Relaxed structures: Fm-3m Pt(111) on P6/mmm HfB2(0001)

4 cells of Pt(111) on 3 of HfB2(0001), with [1-10] along [1-100]; the film is strained by −2.5% and −2.5% in the plane and +3.6% along its normal. The learned potential PET-MAD placed the film on the substrate, for up to three pairs of terminations. DFT then relaxed up to 6 Å on each side of the interface, with the rest of the substrate held and the rest of the film rigid, and the same atoms of each slab alone.

The interface (B24Hf12Pt24), relaxed in r2SCAN+rVV10:
60
Lattice="0 5.4261 0 -4.6992 -2.7131 0 0 0 40.32" pbc="T T F"
B -4.696 -0.907 7.085
B -4.698 0.901 7.084
B -1.565 0.901 7.084
B -3.129 1.806 7.085
B -3.131 3.614 7.084
B -1.563 4.519 7.085
Hf -3.133 -0.002 8.688
Hf -1.567 2.711 8.688
Hf -0.001 5.424 8.688
B -4.699 0.902 10.436
B -1.566 0.903 10.436
B -3.133 1.806 10.436
B 0 1.807 10.436
B -3.132 3.616 10.436
B -1.566 4.52 10.436
Hf -3.133 0 12.157
Hf 0 0 12.157
Hf -1.566 2.713 12.157
B -3.133 -1.809 13.895
B -1.566 -0.904 13.895
B -1.566 0.904 13.895
B -3.133 1.809 13.895
B 0 1.809 13.895
B 0 3.617 13.895
Hf -3.132 0.001 15.627
Hf 0 0 15.623
Hf -1.567 2.713 15.626
B -1.564 -0.902 17.367
B -4.698 0.908 17.367
B -1.562 0.903 17.366
B -3.135 1.811 17.365
B -0.001 1.806 17.366
B -3.135 3.615 17.366
Hf -4.697 -2.712 19.096
Hf -3.133 0 19.056
Hf -1.566 2.714 19.056
Pt -2.357 -1.353 21.325
Pt -2.359 1.361 21.317
Pt -0.007 2.718 21.325
Pt -0.009 0.006 21.672
Pt -1.571 2.727 23.833
Pt -3.912 -1.329 23.874
Pt -1.587 0.015 23.874
Pt -3.911 1.358 23.874
Pt -3.101 0.079 26.213
Pt -0.753 1.437 26.223
Pt -3.099 2.791 26.223
Pt -0.752 4.147 26.222
Pt -4.625 -2.561 28.558
Pt -2.275 -1.204 28.558
Pt -4.625 0.152 28.558
Pt -2.275 1.509 28.558
Pt -3.841 -1.205 30.894
Pt -1.492 0.151 30.894
Pt -3.841 1.508 30.894
Pt -1.492 2.864 30.894
Pt -3.059 0.154 33.273
Pt -0.709 1.51 33.273
Pt -3.059 2.867 33.273
Pt -0.709 4.223 33.273

The strained slab of Fm-3m Pt(111) alone (Pt24), relaxed in r2SCAN+rVV10:
24
Lattice="0 5.4261 0 -4.6992 -2.7131 0 0 0 25.6" pbc="T T F"
Pt -2.561 1.149 6.945
Pt -0.211 2.506 6.945
Pt -2.56 3.862 6.945
Pt -0.211 5.219 6.945
Pt -4.051 -1.496 9.301
Pt -1.701 -0.14 9.301
Pt -4.051 1.217 9.301
Pt -1.701 2.573 9.301
Pt -3.166 -0.003 11.639
Pt -0.817 1.353 11.639
Pt -3.166 2.71 11.639
Pt -0.817 4.066 11.639
Pt -4.687 -2.655 13.965
Pt -2.337 -1.299 13.965
Pt -4.687 0.058 13.965
Pt -2.337 1.414 13.965
Pt -3.904 -1.3 16.301
Pt -1.554 0.057 16.301
Pt -3.904 1.413 16.301
Pt -1.554 2.77 16.301
Pt -3.121 0.059 18.68
Pt -0.771 1.416 18.68
Pt -3.121 2.772 18.68
Pt -0.771 4.129 18.68
